Relaxed point defects in InAlP2 (I-42d)

Each is one defect in a periodic cell, named by the atoms that it adds and removes. Nearby atoms may have rearranged, and its site needn't be the most stable one. Unless it was free, the lattice is the bulk crystal's, which may come from another functional.

One P vacancy (Al12In12P23, charge +3), relaxed in r2SCAN:
47
Lattice="2.8456 -8.5368 -5.6642 2.8456 8.5368 -5.6642 8.5368 -2.8456 5.6642" pbc="T T T"
In 5.709 -2.86 -8.557
In 5.385 3.129 -8.199
Al 8.827 -0.336 -8.136
P 4.233 -4.402 -7.11
P 4.266 1.226 -7.079
P 7.074 -1.322 -7.042
Al 5.994 -5.359 -6.002
In 2.868 -2.786 -5.676
In 8.556 -2.885 -5.612
Al 5.708 0.014 -5.633
Al 11.373 -0.015 -5.629
In 8.523 2.843 -5.619
Al 5.666 5.693 -5.629
P 4.426 -1.408 -4.253
P 4.427 4.243 -4.259
P 6.94 -4.303 -4.191
P 12.611 -4.3 -4.227
P 10.103 -1.421 -4.238
P 6.978 1.414 -4.245
In 2.836 0.018 -2.88
Al 5.726 2.845 -2.86
In 8.592 -5.722 -2.847
Al 5.672 -2.81 -2.842
Al 11.353 -2.839 -2.845
In 8.537 0.001 -2.816
P 4.303 1.544 -1.459
P 9.935 -9.761 -1.444
P 7.145 -7.224 -1.377
P 4.295 -4.08 -1.38
P 9.953 -4.116 -1.436
P 1.457 -1.585 -1.449
P 7.108 -1.581 -1.429
P 9.976 1.579 -1.432
P 7.111 4.117 -1.419
In 11.067 5.423 -0.305
Al 8.524 -2.854 -0.035
In 5.743 0.013 -0.009
In 11.354 -0.005 0.01
Al 8.524 2.811 -0.033
P 9.802 -7.067 1.364
P 7.259 -4.248 1.402
P 4.098 -1.37 1.379
P 9.795 -1.444 1.386
P 7.288 1.409 1.406
Al 8.509 -5.677 2.802
In 5.661 -2.855 2.793
Al 8.559 -0.024 2.783

One P vacancy (Al12In12P23, charge -3), loosely relaxed in r2SCAN:
47
Lattice="2.8456 -8.5368 -5.6642 2.8456 8.5368 -5.6642 8.5368 -2.8456 5.6642" pbc="T T T"
In 6.008 2.445 -8.568
In 5.641 -2.866 -8.408
P 7.109 -1.086 -7.261
P 4.192 1.28 -7.053
P 4.337 -4.605 -6.933
In 8.453 -2.729 -5.766
Al 5.659 -0.008 -5.719
In 2.86 -2.966 -5.617
In 3.138 -8.285 -5.394
Al 5.754 -6.103 -5.383
P 6.962 -4.257 -4.307
P 4.44 -1.453 -4.261
P 10.099 -1.427 -4.275
P 6.959 1.43 -4.288
P 12.643 -4.279 -4.241
P 4.405 4.295 -4.247
Al 5.452 -7.894 -3.314
In 8.531 0.005 -2.855
Al 5.692 2.85 -2.869
In 8.519 -5.665 -2.84
Al 5.692 -2.89 -2.829
Al 11.372 -2.879 -2.83
In 2.842 -0.046 -2.826
P 7.062 -7.256 -1.488
P 4.317 1.546 -1.467
P 9.957 -9.842 -1.386
P 9.985 -4.165 -1.377
P 4.235 -4.099 -1.414
P 1.379 -1.575 -1.423
P 7.147 -1.612 -1.427
P 9.925 1.6 -1.425
P 7.083 4.151 -1.435
Al 8.526 -8.515 -0.044
In 5.708 -5.659 -0.046
Al 8.551 -2.878 0.016
Al 2.836 -2.8 -0.03
In 5.685 -0.044 -0.013
In 11.353 0.023 0.01
Al 8.51 2.882 0.016
P 7.262 -4.274 1.435
P 9.787 -1.424 1.432
P 3.986 -1.289 1.408
P 7.27 1.408 1.423
P 9.862 -7.249 1.483
Al 8.586 -5.733 2.818
In 5.633 -2.757 2.806
Al 8.526 -0.018 2.895

One P vacancy (Al12In12P23, charge +1), loosely relaxed in r2SCAN:
47
Lattice="2.8456 -8.5368 -5.6642 2.8456 8.5368 -5.6642 8.5368 -2.8456 5.6642" pbc="T T T"
In 5.672 -2.834 -8.569
Al 8.691 -0.265 -8.298
P 4.218 -4.383 -7.123
P 4.275 1.242 -7.112
P 7.062 -1.32 -7.047
Al 5.86 -5.451 -5.913
Al 5.654 0.005 -5.651
In 2.864 2.839 -5.704
In 8.487 2.866 -5.664
Al 5.657 5.648 -5.726
In 8.557 -2.868 -5.638
In 2.963 -8.239 -5.384
P 12.668 -4.209 -4.267
P 6.949 1.41 -4.25
P 4.418 4.256 -4.261
P 6.932 -4.286 -4.22
P 4.389 -1.423 -4.243
P 10.108 -1.425 -4.238
In 2.903 -5.941 -3.083
Al 5.702 2.852 -2.855
In 8.551 -5.723 -2.847
Al 5.632 -2.853 -2.826
Al 11.364 -2.871 -2.822
In 2.79 -0.013 -2.846
In 8.525 -0.005 -2.829
Al 11.39 2.889 -2.761
In 8.584 5.682 -2.791
P 4.196 -4.219 -1.531
P 4.267 1.555 -1.45
P 9.979 -9.768 -1.387
P 7.089 -7.254 -1.424
P 9.92 -4.124 -1.428
P 7.078 -1.587 -1.426
P 9.956 1.574 -1.42
P 7.109 4.115 -1.42
P 1.382 -1.457 -1.296
Al 8.526 -8.516 0.012
In 11.34 -5.672 0.013
Al 8.509 -2.848 -0.017
In 5.717 0.023 0.001
Al 8.571 2.875 -0.02
P 9.81 -7.11 1.444
P 7.269 -4.286 1.406
P 4.118 -1.447 1.367
P 9.799 -1.42 1.375
P 7.292 1.444 1.398
Al 8.526 -0.02 2.798

One P vacancy (Al12In12P23, charge -1), relaxed in r2SCAN:
47
Lattice="2.8456 -8.5368 -5.6642 2.8456 8.5368 -5.6642 8.5368 -2.8456 5.6642" pbc="T T T"
In 5.67 -2.756 -8.574
In 6.16 2.378 -8.417
Al 8.359 0.19 -8.29
P 4.224 -4.368 -7.21
P 7.067 -1.307 -7.002
P 4.253 1.236 -7.042
Al 5.435 -5.899 -5.869
In 3.309 -8.028 -5.739
In 2.864 2.863 -5.674
In 8.433 -2.959 -5.621
Al 5.628 -0.043 -5.619
Al 11.417 -0.044 -5.595
In 8.56 2.89 -5.587
P 12.828 -4.039 -4.376
P 6.75 -4.483 -4.3
P 4.393 -1.517 -4.26
P 4.427 4.305 -4.253
P 10.058 -1.49 -4.229
P 6.944 1.409 -4.24
In 8.477 -5.732 -2.852
In 2.831 -0.054 -2.907
Al 5.69 2.864 -2.856
Al 5.641 -2.944 -2.827
Al 11.418 -2.874 -2.843
In 8.516 -0.017 -2.813
P 9.94 -9.734 -1.476
P 9.94 -4.159 -1.451
P 4.244 1.555 -1.516
P 7.068 -1.618 -1.428
P 1.424 -1.547 -1.416
P 9.968 1.583 -1.435
P 7.108 4.15 -1.441
P 7.139 -7.256 -1.298
P 4.251 -4.127 -1.343
In 11.316 -5.786 0.002
Al 8.529 -2.866 -0.025
Al 2.837 -2.779 0.007
In 5.662 0.038 -0.035
Al 8.638 2.982 -0.038
P 7.279 1.52 1.317
P 9.782 -1.41 1.376
P 9.972 -7.318 1.543
P 7.307 -4.256 1.478
P 3.968 -1.214 1.458
Al 8.475 0.055 2.739
Al 8.631 -5.756 2.84
In 5.638 -2.743 2.824

One P vacancy (Al12In12P23, charge +2, atomic moments summing to 0.3 μB), relaxed in r2SCAN:
47
Lattice="2.8456 -8.5368 -5.6642 2.8456 8.5368 -5.6642 8.5368 -2.8456 5.6642" pbc="T T T"
In 5.697 -2.856 -8.544
In 5.588 2.869 -8.468
Al 8.732 -0.269 -8.247
P 4.223 -4.396 -7.11
P 4.267 1.224 -7.086
P 7.072 -1.318 -7.044
Al 5.904 -5.43 -5.928
Al 5.663 5.667 -5.676
In 8.558 -2.873 -5.63
Al 5.687 0.003 -5.638
Al 11.364 0.006 -5.646
In 8.511 2.856 -5.637
P 4.425 4.251 -4.255
P 6.94 -4.289 -4.207
P 12.632 -4.273 -4.23
P 4.41 -1.421 -4.249
P 10.108 -1.422 -4.238
P 6.964 1.415 -4.244
In 2.825 0.008 -2.868
Al 5.713 2.85 -2.851
In 8.569 -5.717 -2.845
Al 11.355 -2.855 -2.83
Al 5.66 -2.83 -2.829
In 8.532 -0.001 -2.822
Al 11.371 2.87 -2.81
In 8.54 5.68 -2.834
P 9.947 -9.753 -1.43
P 7.112 -7.236 -1.404
P 4.258 -4.138 -1.44
P 9.934 -4.116 -1.428
P 7.098 -1.581 -1.425
P 1.432 -1.534 -1.392
P 4.284 1.552 -1.447
P 9.969 1.574 -1.426
P 7.112 4.118 -1.417
In 11.26 5.66 -0.057
In 11.369 -5.651 -0.003
Al 8.518 -2.847 -0.021
In 5.729 0.016 -0.004
In 11.389 0.002 -0.02
Al 8.549 2.841 -0.032
P 9.795 -7.083 1.396
P 7.267 -4.265 1.409
P 4.107 -1.411 1.372
P 9.806 -1.427 1.379
P 7.287 1.432 1.4
Al 8.547 -0.014 2.783

One P vacancy (Al12In12P23, charge -2, atomic moments summing to 0.4 μB), relaxed in r2SCAN:
47
Lattice="2.8456 -8.5368 -5.6642 2.8456 8.5368 -5.6642 8.5368 -2.8456 5.6642" pbc="T T T"
In 5.643 -2.783 -8.554
In 6.181 2.309 -8.512
Al 8.341 0.274 -8.379
P 4.263 -4.42 -7.154
P 7.082 -1.27 -7.059
P 4.253 1.233 -7.063
Al 5.499 -5.922 -5.73
In 2.862 2.853 -5.69
In 8.47 -2.889 -5.639
Al 5.639 -0.039 -5.644
Al 11.448 -0.021 -5.612
In 3.241 -8.06 -5.55
P 12.721 -4.141 -4.351
P 6.832 -4.396 -4.308
P 4.399 -1.487 -4.25
P 6.95 1.417 -4.259
P 4.416 4.305 -4.268
P 10.097 -1.455 -4.239
In 8.479 -5.715 -2.854
In 2.821 -0.041 -2.87
Al 5.684 2.866 -2.871
Al 5.659 -2.926 -2.833
Al 11.4 -2.891 -2.842
In 8.523 -0.011 -2.832
P 9.953 -9.764 -1.462
P 4.256 1.576 -1.508
P 7.099 4.148 -1.45
P 9.939 -4.157 -1.43
P 4.24 -4.139 -1.391
P 7.08 -1.606 -1.426
P 1.39 -1.525 -1.394
P 9.958 1.584 -1.44
P 7.145 -7.258 -1.317
In 11.348 -5.782 0.001
In 5.713 -5.641 0.041
Al 8.528 -2.865 -0.015
Al 2.829 -2.79 -0.027
In 5.637 0.022 -0.035
Al 8.578 2.93 -0.025
P 7.253 1.471 1.339
P 9.787 -1.41 1.379
P 3.946 -1.229 1.437
P 9.982 -7.293 1.537
P 7.298 -4.26 1.467
Al 8.636 -5.744 2.842
In 5.634 -2.736 2.819
Al 8.488 0.038 2.774

One P vacancy (Al12In12P23, charge -4, atomic moments summing to 0.4 μB), relaxed in r2SCAN:
47
Lattice="2.8456 -8.5368 -5.6642 2.8456 8.5368 -5.6642 8.5368 -2.8456 5.6642" pbc="T T T"
In 5.63 -2.844 -8.434
P 7.143 -1.131 -7.232
P 4.274 1.311 -7.122
P 4.327 -4.551 -6.962
In 8.435 -2.787 -5.721
Al 5.675 -0.008 -5.744
In 2.84 -2.941 -5.63
In 3.239 -8.242 -5.333
Al 5.55 -6.112 -5.29
P 6.928 -4.302 -4.279
P 12.653 -4.248 -4.275
P 4.441 -1.437 -4.267
P 10.101 -1.432 -4.274
P 6.949 1.432 -4.28
P 4.406 4.284 -4.248
Al 5.48 -8.058 -3.3
In 3.245 -6.016 -3.125
In 8.538 0.009 -2.861
In 8.496 -5.679 -2.813
Al 5.696 -2.885 -2.829
Al 11.401 -2.858 -2.84
In 2.85 -0.032 -2.806
Al 5.662 2.83 -2.842
P 7.051 -7.294 -1.47
P 9.981 -9.843 -1.37
P 4.238 -4.112 -1.435
P 9.979 -4.129 -1.393
P 1.387 -1.574 -1.414
P 7.139 -1.589 -1.424
P 4.255 1.581 -1.403
P 9.931 1.598 -1.416
P 7.083 4.126 -1.426
In 5.701 -5.666 -0.053
Al 8.532 -8.511 -0.04
Al 8.549 -2.858 0.015
Al 2.847 -2.83 -0.038
In 5.656 -0.03 -0.005
In 11.393 -0.008 -0.023
Al 8.512 2.878 0.029
P 7.256 -4.26 1.426
P 4.035 -1.373 1.418
P 9.796 -1.413 1.431
P 7.255 1.411 1.427
P 9.801 -7.181 1.463
Al 8.568 -5.702 2.818
In 5.659 -2.774 2.839
Al 8.521 -0.001 2.896

One Al vacancy (Al11In12P24, charge -3), relaxed in r2SCAN:
47
Lattice="2.8456 -8.5368 -5.6642 2.8456 8.5368 -5.6642 8.5368 -2.8456 5.6642" pbc="T T T"
In 5.689 -0.002 -11.302
In 5.781 -2.788 -8.472
Al 8.508 -0.086 -8.485
In 5.602 2.779 -8.447
P 4.278 -4.397 -7.09
P 7.055 -1.179 -7.048
P 4.314 1.172 -7.029
In 8.47 -2.772 -5.752
Al 5.692 -5.688 -5.674
Al 11.345 0.008 -5.671
In 2.898 2.78 -5.75
Al 5.692 5.646 -5.675
In 2.912 -2.795 -5.575
In 8.47 2.776 -5.563
P 6.953 -4.256 -4.252
P 4.518 -1.363 -4.299
P 10.064 -1.41 -4.273
P 6.861 1.334 -4.304
P 4.42 4.237 -4.262
P 4.435 -7.11 -4.24
P 12.631 -4.254 -4.216
Al 5.601 -2.836 -2.857
In 2.915 -0.077 -2.873
In 8.483 0.08 -2.879
Al 5.774 2.814 -2.881
In 8.528 -5.669 -2.816
Al 11.39 -2.741 -2.815
Al 11.378 2.834 -2.83
In 8.538 5.67 -2.832
P 9.961 -9.796 -1.417
P 7.087 -7.266 -1.433
P 4.269 -4.172 -1.404
P 9.987 -4.106 -1.418
P 1.413 -1.581 -1.401
P 7.123 -1.598 -1.444
P 4.28 1.593 -1.432
P 9.964 1.585 -1.394
P 7.109 4.12 -1.391
Al 8.557 -2.834 -0.014
In 5.713 -0.002 -0.035
Al 8.555 2.869 0.003
P 9.788 -7.113 1.395
P 7.292 -4.262 1.405
P 4.141 -1.435 1.381
P 9.828 -1.427 1.427
P 7.277 1.434 1.417
Al 8.562 0.005 2.83

One Al vacancy (Al11In12P24, charge -2, atomic moments summing to 0.5 μB), relaxed in r2SCAN:
47
Lattice="2.8456 -8.5368 -5.6642 2.8456 8.5368 -5.6642 8.5368 -2.8456 5.6642" pbc="T T T"
In 5.692 0.002 -11.314
In 5.721 -2.827 -8.505
Al 8.522 -0.024 -8.51
In 5.673 2.831 -8.488
P 4.263 -4.4 -7.086
P 7.044 -1.193 -7.123
P 4.322 1.202 -7.123
Al 5.707 -5.676 -5.697
In 8.453 -2.762 -5.689
Al 11.351 0.004 -5.672
In 2.914 2.765 -5.678
Al 5.692 5.656 -5.67
In 2.91 -2.8 -5.561
In 8.479 2.787 -5.55
P 4.444 -7.092 -4.271
P 12.63 -4.272 -4.251
P 4.517 -1.347 -4.317
P 6.865 1.338 -4.309
P 6.94 -4.251 -4.24
P 10.07 -1.397 -4.249
P 4.439 4.239 -4.245
Al 5.598 -2.815 -2.856
In 2.919 -0.089 -2.861
In 8.469 0.08 -2.859
Al 5.778 2.806 -2.865
In 8.527 -5.671 -2.818
Al 11.372 -2.818 -2.843
Al 11.38 2.83 -2.815
In 8.542 5.675 -2.826
P 9.962 -9.794 -1.417
P 7.087 -7.255 -1.421
P 4.285 -4.154 -1.391
P 9.981 -4.119 -1.406
P 1.414 -1.585 -1.394
P 7.117 -1.599 -1.436
P 4.285 1.585 -1.434
P 9.979 1.554 -1.385
P 7.096 4.141 -1.386
Al 8.552 -2.838 -0.008
In 5.704 -0.007 -0.025
Al 8.538 2.847 -0.002
P 9.783 -7.117 1.403
P 7.295 -4.265 1.418
P 4.129 -1.436 1.401
P 9.832 -1.445 1.438
P 7.267 1.427 1.42
Al 8.558 0.002 2.827

One In vacancy (Al12In11P24, charge -3), relaxed in r2SCAN:
47
Lattice="2.8456 -8.5368 -5.6642 2.8456 8.5368 -5.6642 8.5368 -2.8456 5.6642" pbc="T T T"
In 5.605 -2.77 -8.58
P 4.291 -4.428 -7.093
P 7.122 -1.257 -7.118
P 4.267 1.26 -7.11
In 2.851 -2.877 -5.659
In 8.548 -2.828 -5.688
Al 5.691 -0.006 -5.692
In 2.852 2.828 -5.655
Al 5.646 -5.75 -5.614
P 4.351 -7.245 -4.398
P 12.726 -4.153 -4.376
P 6.971 -4.265 -4.267
P 10.137 -1.414 -4.261
P 4.421 -1.408 -4.244
P 6.959 1.422 -4.248
P 4.422 4.281 -4.249
Al 5.657 -8.467 -2.918
In 2.936 -5.787 -2.94
Al 11.424 -2.924 -2.901
In 8.538 -5.705 -2.828
Al 5.686 -2.861 -2.841
In 8.564 -0.001 -2.828
Al 5.682 2.855 -2.829
In 2.757 -0.082 -2.734
P 7.111 -7.286 -1.411
P 4.264 -4.135 -1.428
P 9.96 -4.106 -1.407
P 7.11 -1.584 -1.411
P 4.259 1.572 -1.421
P 9.967 1.589 -1.405
P 7.134 4.121 -1.434
P 10.082 -9.88 -1.299
P 1.312 -1.517 -1.289
Al 8.608 -8.578 -0.077
Al 2.798 -2.821 -0.076
In 5.715 -5.679 -0.004
Al 8.533 -2.856 0.027
In 5.661 -0.009 0.029
Al 8.575 2.908 0.055
P 9.807 -7.145 1.423
P 4.097 -1.462 1.423
P 9.795 -1.423 1.446
P 7.277 1.422 1.398
P 7.279 -4.279 1.453
Al 8.632 -5.67 2.888
In 5.774 -2.751 2.909
Al 8.461 -0.03 2.897

One In vacancy (Al12In11P24, charge -2, atomic moments summing to 0.5 μB), relaxed in r2SCAN:
47
Lattice="2.8456 -8.5368 -5.6642 2.8456 8.5368 -5.6642 8.5368 -2.8456 5.6642" pbc="T T T"
In 5.62 -2.743 -8.6
P 4.324 -4.404 -7.088
P 7.121 -1.254 -7.119
P 4.271 1.257 -7.11
In 2.858 -2.871 -5.655
In 8.535 -2.829 -5.687
Al 5.692 -0.006 -5.691
In 2.868 2.835 -5.669
Al 5.667 -5.743 -5.611
Al 11.399 -0.012 -5.627
P 4.339 -7.225 -4.411
P 12.712 -4.132 -4.39
P 6.98 -4.27 -4.255
P 6.958 1.42 -4.25
P 4.435 -1.418 -4.246
P 10.11 -1.432 -4.23
P 4.42 4.287 -4.248
Al 5.641 -8.478 -2.921
In 2.943 -5.783 -2.914
Al 11.421 -2.925 -2.883
In 8.55 -5.697 -2.821
Al 5.689 -2.865 -2.835
In 8.546 0.007 -2.812
Al 5.673 2.845 -2.835
In 8.557 5.669 -2.811
In 2.789 -0.088 -2.744
P 9.935 -9.775 -1.436
P 7.127 -7.307 -1.433
P 4.267 -4.134 -1.418
P 9.964 -4.111 -1.396
P 7.109 -1.586 -1.406
P 4.264 1.568 -1.416
P 9.967 1.59 -1.402
P 7.111 4.089 -1.408
P 1.318 -1.496 -1.299
Al 2.793 -2.819 -0.061
In 5.713 -5.697 -0.009
Al 8.536 -2.854 0.022
In 5.669 -0.012 0.023
Al 8.584 2.892 0.066
P 9.825 -7.134 1.448
P 7.295 -4.303 1.439
P 4.098 -1.454 1.424
P 9.83 -1.44 1.431
P 7.277 1.402 1.423
Al 8.629 -5.67 2.9
Al 8.576 -0.003 2.857

One interstitial P atom (Al12In12P25, charge +1), loosely relaxed in r2SCAN:
49
Lattice="2.8456 -8.5368 -5.6642 2.8456 8.5368 -5.6642 8.5368 -2.8456 5.6642" pbc="T T T"
In 5.66 -2.793 -8.6
Al 8.501 -0.099 -8.294
In 5.498 2.963 -8.253
P 4.162 -4.338 -7.225
P 7.058 -1.42 -6.989
P 4.175 1.219 -7.002
Al 5.894 -5.529 -6.356
In 8.509 -3.011 -5.674
Al 5.662 -0.049 -5.662
In 2.824 -2.889 -5.599
Al 11.337 -0.054 -5.578
Al 5.653 5.753 -5.636
P 6.071 -6.55 -4.377
P 7.027 1.381 -4.372
P 12.604 -4.24 -4.298
P 4.392 4.283 -4.3
P 4.405 -1.468 -4.242
P 10.033 -1.524 -4.22
P 6.835 -4.427 -4.093
P 4.116 -7.25 -3.789
Al 5.81 2.865 -3.054
In 2.788 -0.025 -2.924
Al 11.349 -2.883 -2.81
Al 5.608 -2.841 -2.767
In 8.494 -0.025 -2.838
Al 11.341 2.89 -2.805
In 8.632 -5.756 -2.709
P 4.434 1.531 -1.77
P 7.117 4.075 -1.483
P 9.922 -9.764 -1.395
P 7.066 -1.578 -1.407
P 1.405 -1.516 -1.399
P 9.937 1.557 -1.439
P 7.141 -7.307 -1.34
P 4.235 -4.08 -1.328
P 9.971 -4.124 -1.344
In 11.35 -11.327 -0.002
In 5.738 -5.682 -0.017
Al 8.488 -2.846 -0.005
In 5.601 0.043 -0.018
In 11.308 -0.006 0.03
Al 8.525 2.827 -0.044
P 7.236 -4.239 1.436
P 4.053 -1.373 1.45
P 9.73 -1.419 1.413
P 7.224 1.429 1.362
P 9.747 -7.112 1.473
In 5.664 -2.799 2.834
Al 8.445 -0.01 2.776

One interstitial P atom (Al12In12P25, charge +3), loosely relaxed in r2SCAN:
49
Lattice="2.8456 -8.5368 -5.6642 2.8456 8.5368 -5.6642 8.5368 -2.8456 5.6642" pbc="T T T"
Al 8.544 -0.013 -8.475
In 5.675 -2.851 -8.237
P 4.331 1.207 -7.108
P 4.218 -4.467 -7.021
P 7.155 -1.251 -7.017
In 2.844 -8.305 -5.659
In 8.535 2.82 -5.675
Al 5.685 -5.681 -5.618
In 8.541 -2.866 -5.619
Al 5.701 -0.028 -5.619
P 2.836 5.681 -5.64
P 12.723 -4.346 -4.333
P 4.313 4.31 -4.315
P 4.448 -7.093 -4.188
P 6.963 -4.267 -4.228
P 4.417 -1.457 -4.232
P 10.159 -1.445 -4.24
P 6.946 1.446 -4.231
In 8.467 -0.108 -2.903
In 2.913 0.05 -2.882
In 2.853 -5.668 -2.81
In 8.507 -5.701 -2.813
Al 5.706 -2.853 -2.822
Al 11.371 -2.855 -2.795
Al 5.676 2.794 -2.78
In 8.533 5.672 -2.846
P 9.908 -9.778 -1.461
P 7.104 -7.279 -1.404
P 4.291 -4.125 -1.415
P 9.968 -4.143 -1.423
P 1.36 -1.628 -1.36
P 7.108 -1.586 -1.39
P 4.234 1.576 -1.374
P 10.001 1.596 -1.363
P 7.075 4.132 -1.442
Al 8.523 -8.531 -0.009
In 11.358 -5.694 0.024
Al 2.967 -2.861 0.014
Al 8.527 -2.891 -0.025
In 11.366 -0.253 -0.001
In 5.684 -0.013 0.014
Al 8.383 2.826 -0.013
P 9.815 -7.148 1.411
P 7.236 -4.276 1.39
P 4.116 -1.419 1.441
P 7.23 1.414 1.433
P 9.741 -1.487 1.458
Al 8.526 -5.705 2.698
Al 8.517 0.017 2.825

One interstitial P atom (Al12In12P25, charge -1), loosely relaxed in r2SCAN:
49
Lattice="2.8456 -8.5368 -5.6642 2.8456 8.5368 -5.6642 8.5368 -2.8456 5.6642" pbc="T T T"
In 5.684 -2.817 -8.521
P 4.348 1.285 -7.154
P 4.274 -4.421 -7.133
P 7.125 -1.244 -7.104
In 3.096 3.073 -5.885
Al 5.696 -5.663 -5.703
In 8.536 -2.817 -5.663
Al 5.712 0.017 -5.689
Al 11.293 0.053 -5.664
In 8.455 2.869 -5.676
P 4.428 -7.084 -4.308
P 6.926 -4.226 -4.273
P 12.665 -4.214 -4.261
P 4.434 -1.453 -4.34
P 10.08 -1.377 -4.222
P 6.943 1.421 -4.246
P 4.496 4.306 -4.197
Al 5.682 -8.498 -2.862
In 2.845 -5.641 -2.936
Al 5.644 -2.829 -2.882
In 8.482 -5.604 -2.826
Al 11.377 -2.805 -2.846
In 8.533 0.036 -2.758
Al 5.735 2.852 -2.812
In 3.11 -0.124 -2.664
P 4.22 -4.091 -1.464
P 7.015 -1.558 -1.472
P 9.995 1.752 -1.528
P 9.879 -9.716 -1.394
P 7.054 -7.21 -1.427
P 9.936 -4.022 -1.417
P 1.442 -1.62 -1.357
P 4.358 1.617 -1.355
P 7.136 4.142 -1.399
In 11.343 -5.67 -0.087
Al 2.876 -2.834 0.031
Al 8.533 -2.714 -0.009
Al 8.558 2.862 0.017
In 5.763 0.047 0.067
P 9.492 -0.606 0.601
P 7.181 -4.205 1.3
P 9.766 -7.047 1.363
P 4.127 -1.373 1.414
P 7.249 1.52 1.502
P 9.507 -2.154 2.17
Al 8.538 -5.525 2.718
In 5.694 -2.811 2.833
Al 8.552 -0.031 2.792
In 8.528 -2.789 5.586

One interstitial P atom (Al12In12P25, charge -3), loosely relaxed in r2SCAN:
49
Lattice="2.8456 -8.5368 -5.6642 2.8456 8.5368 -5.6642 8.5368 -2.8456 5.6642" pbc="T T T"
In 5.878 -3.02 -8.659
In 5.648 2.861 -8.512
P 7.099 -1.307 -7.171
P 4.322 -4.41 -7.076
P 4.245 1.245 -7.11
Al 5.625 -0.126 -5.831
Al 5.779 -5.678 -5.68
Al 5.261 5.559 -5.658
In 8.457 -2.719 -5.595
Al 11.363 0.039 -5.637
In 8.45 2.835 -5.611
In 3.18 2.718 -5.376
P 6.873 1.204 -4.437
P 4.447 -7.063 -4.263
P 4.416 -1.441 -4.27
P 6.929 -4.229 -4.185
P 10.139 -1.407 -4.202
P 12.741 -4.21 -4.11
P 4.889 3.961 -3.886
Al 5.692 -8.528 -2.85
In 8.401 -0.173 -2.907
In 8.558 -5.694 -2.844
Al 5.577 -2.886 -2.769
Al 11.357 -2.842 -2.806
In 2.999 0.167 -2.829
In 8.424 5.715 -2.761
Al 6.371 2.665 -2.56
Al 11.174 2.849 -2.649
P 8.799 2.109 -2.13
P 1.522 -1.367 -1.57
P 9.942 -9.76 -1.391
P 7.096 -7.24 -1.413
P 4.12 -4.109 -1.356
P 9.94 -4.108 -1.388
P 7.038 -1.644 -1.376
P 4.492 1.646 -1.365
P 7.184 4.295 -1.054
P 11.351 2.196 -0.375
In 11.346 -5.722 0.036
Al 8.514 -2.838 0.034
In 0.036 0.006 -0.024
In 5.668 -0.049 0.114
Al 8.831 2.825 0.068
P 7.212 -4.214 1.437
P 3.979 -1.489 1.391
P 9.816 -1.388 1.405
P 7.344 1.439 1.441
P 9.702 -7.058 1.487
Al 8.56 0.005 2.868

One interstitial P atom (Al12In12P25, charge +2, atomic moments summing to 0.5 μB), loosely relaxed in r2SCAN:
49
Lattice="2.8456 -8.5368 -5.6642 2.8456 8.5368 -5.6642 8.5368 -2.8456 5.6642" pbc="T T T"
In 5.647 -2.808 -8.593
Al 8.493 -0.146 -8.305
In 5.536 2.95 -8.311
P 4.132 -4.339 -7.204
P 7.034 -1.41 -6.983
P 4.208 1.222 -7.036
Al 5.881 -5.433 -6.271
In 8.584 -2.943 -5.69
Al 5.65 -0.035 -5.648
Al 11.351 -0.047 -5.602
In 8.54 2.854 -5.641
Al 5.644 5.722 -5.631
P 12.614 -4.235 -4.294
P 6.979 1.383 -4.312
P 4.377 4.27 -4.28
P 6.263 -6.58 -4.248
P 6.797 -4.377 -4.182
P 10.05 -1.48 -4.215
P 4.38 -1.446 -4.242
P 4.227 -7.185 -3.93
Al 5.752 2.864 -2.985
In 2.755 -0.025 -2.913
Al 11.363 -2.864 -2.828
Al 5.566 -2.833 -2.772
In 8.49 -0.018 -2.822
Al 11.332 2.863 -2.815
In 8.661 -5.764 -2.698
P 4.349 1.526 -1.664
P 7.117 4.071 -1.469
P 9.926 -9.777 -1.407
P 9.959 -4.093 -1.366
P 1.407 -1.562 -1.415
P 7.059 -1.597 -1.427
P 9.936 1.55 -1.433
P 7.097 -7.3 -1.343
P 4.228 -4.099 -1.333
Al 8.473 -2.845 -0.005
In 5.627 -0.003 -0.017
In 11.328 -0.014 0.008
Al 8.535 2.826 -0.038
In 11.335 -5.703 0.062
P 7.239 -4.254 1.429
P 4.057 -1.398 1.446
P 9.736 -1.419 1.393
P 7.226 1.421 1.358
P 9.748 -7.115 1.452
In 5.67 -2.823 2.828
Al 8.453 -0.023 2.769
In 8.504 -2.839 5.603

One interstitial P atom (Al12In12P25, charge -4, atomic moments summing to 0.3 μB), loosely relaxed in r2SCAN:
49
Lattice="2.8456 -8.5368 -5.6642 2.8456 8.5368 -5.6642 8.5368 -2.8456 5.6642" pbc="T T T"
In 5.851 -3.068 -8.746
P 7.078 -1.342 -7.209
P 4.326 -4.392 -7.077
P 4.252 1.258 -7.108
Al 5.631 -0.143 -5.854
Al 5.765 -5.671 -5.678
Al 5.278 5.567 -5.678
In 2.817 -2.907 -5.608
In 8.44 -2.711 -5.595
Al 11.366 0.032 -5.635
In 8.432 2.837 -5.6
In 3.229 2.733 -5.343
P 6.869 1.185 -4.448
P 4.453 -7.079 -4.268
P 4.413 -1.435 -4.274
P 6.927 -4.235 -4.178
P 10.134 -1.41 -4.203
P 12.717 -4.16 -4.09
P 4.984 3.97 -3.908
Al 5.688 -8.547 -2.852
In 2.804 -5.681 -2.877
In 8.37 -0.2 -2.927
In 8.564 -5.685 -2.821
Al 5.567 -2.89 -2.779
Al 11.352 -2.821 -2.795
In 3.01 0.183 -2.836
In 8.427 5.7 -2.762
Al 6.403 2.663 -2.561
Al 11.153 2.829 -2.632
P 8.766 2.074 -2.106
P 1.532 -1.365 -1.583
P 9.943 -9.755 -1.395
P 7.089 -7.247 -1.41
P 4.119 -4.115 -1.37
P 9.948 -4.1 -1.362
P 7.024 -1.658 -1.363
P 4.496 1.671 -1.36
P 7.183 4.308 -1.043
P 11.34 2.209 -0.354
In 0.02 -0.007 -0.028
Al 8.514 -2.838 0.051
In 5.677 -0.03 0.117
Al 8.836 2.857 0.075
P 7.216 -4.226 1.449
P 3.995 -1.486 1.385
P 9.818 -1.365 1.403
P 9.68 -7.052 1.501
P 7.345 1.455 1.453
Al 8.564 0.018 2.875
